Relaxed structures: amorphous Sn80Si12Zn8 oxide

A learned potential made each cell by melting and quenching, and DFT then relaxed it at 0 K.

A cell of the glass, with its volume free (O66Si4Sn28Zn2), relaxed in r2SCAN+rVV10:
100
Lattice="10.8067 0 0 0 10.8067 0 0 0 10.8067" pbc="T T T"
O 7.033 2.421 0.104
Sn 0.283 1.677 0.226
O 9.905 6.428 0.301
Sn 3.672 3.11 0.404
Sn 1.467 6.028 0.41
Sn 5.845 0.862 0.712
O 5.309 4.467 0.666
O 0.476 10.308 0.773
O 1.976 2.278 0.921
O 4.935 7.207 0.909
Si 1.739 9.291 1.157
O 2.984 5.004 1.283
O 1.228 7.763 1.319
Sn 6.291 8.659 1.283
Sn 9.311 10.474 1.515
O 8.314 8.703 1.611
Sn 8.29 2.64 1.687
Si 9.739 5.717 1.744
O 4.921 10.122 1.74
O 7.556 0.684 1.925
O 4.737 2.097 1.927
O 8.579 4.606 1.919
O 0.382 5.023 1.912
O 10.031 1.61 2.005
Sn 4.694 5.664 2.283
O 2.301 9.842 2.551
O 6.583 6.126 2.755
O 9.418 6.627 3.058
O 7.082 3.138 3.312
O 6.494 8.744 3.41
O 9.839 9.918 3.373
Sn 3.829 10.628 3.433
O 4.008 6.94 3.709
Sn 8.503 8.303 3.666
O 4.621 4.364 3.858
Zn 0.434 4.626 3.889
Sn 7.774 5.076 3.941
Sn 5.257 2.459 3.977
O 5.76 0.431 4.057
O 3.406 1.615 4.227
O 1.507 6.246 4.334
O 2.029 3.793 4.543
O 9.468 4.098 4.503
Sn 5.387 7.97 4.906
O 1.422 0.3 4.999
O 7.654 6.951 5.038
Sn 3.276 5.372 5.07
O 3.871 9.45 5.126
Sn 10.182 0.006 5.208
O 8.299 1.054 5.38
O 8.917 9.158 5.477
O 1.13 8.548 5.597
Si 0.985 6.967 5.705
O 10.623 1.998 5.78
Sn 1.904 2.243 5.752
O 7.229 4.244 5.781
Sn 6.489 0.317 5.947
O 10.266 6.52 5.92
O 5.548 2.109 6.043
O 4.965 6.403 5.993
Sn 8.898 2.983 6.148
O 6.28 9.114 6.388
Sn 2.245 9.95 6.442
O 4.016 4.188 6.682
O 2.197 6.34 6.713
Sn 8.811 7.622 6.755
O 3.005 1.085 7.079
Sn 5.947 5.047 7.116
O 0.002 10.32 7.095
O 1.497 3.648 7.215
O 7.385 6.537 7.768
O 5.787 0.35 7.907
O 8.421 1.616 7.932
O 9.233 4.058 7.882
Sn 4.593 2.068 8.067
O 2.459 9.101 8.143
O 8.263 9.43 8.138
Sn 2.68 5.035 8.235
O 6.214 3.376 8.313
O 9.976 7.432 8.413
Sn 9.659 0.138 8.551
Zn 0.182 3.422 8.584
O 4.741 5.731 8.617
Sn 6.347 9.353 8.647
O 0.388 1.478 9.051
O 4.755 8.349 9.146
O 3.451 3.433 9.203
Sn 8.012 3.11 9.293
Si 3.152 8.44 9.415
Sn 8.7 6.539 9.525
O 1.143 4.833 9.634
O 2.629 6.894 9.674
O 7.558 5 10.008
O 4.536 1.471 10.117
Sn 5.749 5.997 10.249
O 7.081 7.564 10.258
O 9.186 0.348 10.446
O 6.535 10.034 10.551
O 9.586 3.109 10.651
O 2.795 9.337 10.72

A cell of the glass, with its volume free (O65Si4Sn27Zn3), relaxed in r2SCAN+rVV10:
99
Lattice="11.0796 0 0 0 11.0796 0 0 0 11.0796" pbc="T T T"
O 7.696 8.043 0.001
O 4.387 4.994 0.105
O 6.495 2.236 0.269
O 10.798 10.548 0.269
O 7.646 10.757 0.44
O 7.596 4.65 0.697
Zn 9.398 0.63 0.814
O 9.374 2.533 0.765
Sn 8.592 6.446 0.869
Sn 5.635 3.847 1.085
O 4.648 0.16 1.427
Sn 1.397 10.453 1.407
Zn 3.513 6.357 1.477
O 2.791 8.899 1.478
O 5.125 7.536 1.642
O 9.753 8.144 1.657
Sn 8.031 9.338 1.829
O 4.03 3.045 2.002
O 1.951 1.02 2.204
O 9.688 5.498 2.249
Sn 4.534 9.367 2.365
Sn 9.249 3.532 2.529
O 7.732 7.336 2.686
O 9.224 10.817 2.699
O 5.684 4.898 2.814
Sn 3.686 1.331 3.04
O 0.569 9.76 3.035
O 6.473 9.813 2.994
O 10.995 3.103 3.162
O 3.212 5.731 3.269
O 7.666 2.917 3.384
Sn 5.915 6.807 3.384
O 0.861 7.003 3.454
Sn 10.059 7.29 3.476
Si 10.458 10.531 3.78
Sn 4.092 4.018 3.913
O 4.068 10.659 3.955
O 4.707 8.233 4.153
O 5.07 2.328 4.294
O 2.538 2.648 4.265
O 10.874 0.698 4.684
O 9.885 9.229 4.706
Sn 2.02 6.246 4.836
Zn 6.893 2.151 4.921
Sn 0.633 2.566 4.892
O 6.292 6.048 5.133
O 9.221 6.373 5.061
Sn 5.673 9.859 5.074
O 0.714 4.764 5.327
O 3.514 4.987 5.649
O 7.289 8.852 5.701
O 6.5 0.423 5.84
O 1.929 7.755 6.032
O 9.824 3.098 6.111
Sn 10.069 5.064 6.325
Sn 7.49 6.994 6.337
O 4.553 9.466 6.714
Sn 9.795 9.608 6.73
O 9.094 0.412 6.885
O 0.966 2.206 6.883
O 7.152 2.672 6.909
O 8.088 5.152 7.102
O 0.583 10.082 7.133
O 3.74 2.79 7.171
Si 3.907 4.39 7.151
O 5.481 4.758 7.24
O 9.166 7.769 7.312
Sn 2.436 9.105 7.318
Si 6.892 4.113 7.626
Sn 7.167 0.739 7.734
Sn 10.162 1.969 7.807
O 10.974 5.725 7.922
O 2.813 10.927 8.147
O 3.011 5.218 8.191
Sn 2.429 1.765 8.27
O 6.727 7.331 8.302
Sn 5.454 8.944 8.442
O 7.227 9.866 8.493
O 3.727 8.001 8.611
O 9.741 9.659 8.936
O 5.616 0.857 9.005
O 0.41 1.236 9.132
O 8.54 1.527 9.109
O 9.759 3.78 9.138
O 1.362 8.564 9.12
O 6.887 4.039 9.223
Sn 8.425 8.192 9.2
Si 10.571 5.215 9.394
Sn 0.492 10.344 9.436
O 2.757 2.816 9.904
Sn 2.679 4.808 10.083
O 9.466 6.321 10.054
Sn 8.164 3.099 10.349
O 0.701 4.923 10.38
Sn 2.987 8.58 10.428
O 4.982 9.484 10.384
O 2.211 10.488 10.636
Sn 5.812 0.297 10.886
O 2.561 6.71 10.956

A cell of the glass, with its volume free (O65Si4Sn27Zn3), relaxed in r2SCAN+rVV10:
99
Lattice="10.7071 0 0 0 10.7071 0 0 0 10.7071" pbc="T T T"
O 8.371 5.773 0.431
O 4.909 8.304 0.405
Sn 9.811 7.088 0.466
O 8.107 8.452 0.603
O 3.41 4.445 0.723
O 5.878 3.636 1.25
Sn 6.404 1.727 1.444
Zn 1.305 4.77 1.401
O 2.556 7.219 1.383
O 0.014 8.652 1.417
O 8.435 2.237 1.51
O 6.645 10.373 1.62
O 0.469 0.441 1.7
O 4.486 1.011 1.678
Sn 4.66 9.694 1.703
Sn 2.404 1.21 1.816
Si 4.551 4.277 1.908
O 2.67 9.876 1.962
O 10.412 5.93 2.097
O 1.611 2.932 2.241
Sn 8.114 9.12 2.44
O 4.884 5.755 2.577
O 8.147 4.731 3.049
O 4.102 3.253 3.133
O 2.14 5.256 3.143
O 8.269 7.196 3.116
Sn 0.851 9.626 3.072
Sn 3.229 6.891 3.204
Si 9.279 5.918 3.261
O 4.578 8.483 3.324
Sn 8.662 2.827 3.445
O 6.819 1.982 3.544
Zn 6.554 5.819 3.638
O 9.612 9.629 3.688
O 1.806 0.51 4.057
O 10.53 3.17 4.087
Sn 2.104 3.541 4.13
O 1.617 8.025 4.062
O 7.051 9.554 4.057
O 9.919 5.689 4.732
Sn 5.302 2.463 4.838
O 4.788 0.452 4.87
O 5.811 4.382 5.02
O 6.088 7.081 5.145
Sn 5.322 9.101 5.145
O 3.394 6.489 5.267
O 3.356 2.554 5.426
O 8.583 3.507 5.377
Si 10.279 4.236 5.458
Sn 8.433 9.721 5.531
O 9.319 0.767 5.553
O 1.211 4.299 5.713
Sn 2.9 0.568 5.771
O 3.396 9.276 5.919
Sn 2.044 7.791 6.062
O 8.978 7.844 6.107
Sn 5.039 5.73 6.332
O 6.671 9.49 6.557
O 0.703 9.252 6.692
O 1.405 1.522 6.824
Zn 7.21 7.442 6.831
O 6.269 2.184 6.887
O 9.943 4.205 7.132
Sn 7.884 3.45 7.216
Sn 10.329 0.66 7.255
O 7.06 5.418 7.31
O 1.047 6.68 7.444
O 4.844 7.519 7.366
O 4.217 4.471 7.522
O 3.736 0.683 7.72
Sn 10.169 7.969 7.727
O 8.986 9.848 7.775
O 8.943 1.882 8.101
Sn 5.539 1.226 8.566
Sn 0.332 4.876 8.703
O 9.496 6.244 8.725
Sn 2.346 1.781 8.792
O 2.036 3.822 8.917
O 7.229 7.756 8.889
O 0.607 0.601 8.977
O 7.687 3.742 9.213
O 5.976 10.017 9.158
Sn 5.12 7.807 9.271
Sn 7.544 5.718 9.387
O 4.274 2.535 9.459
Sn 3.965 4.6 9.462
O 3.27 6.632 9.491
Sn 7.96 9.625 9.611
O 10.026 8.572 9.656
O 5.596 5.819 9.803
O 1.914 8.769 9.973
O 6.871 1.509 10.147
Sn 8.884 2.295 10.15
O 10.412 3.578 10.167
O 0.915 6.174 10.415
O 9.207 0.258 10.485
Si 2.216 7.294 10.54
O 2.363 0.873 10.571
Sn 0.536 10.125 10.621
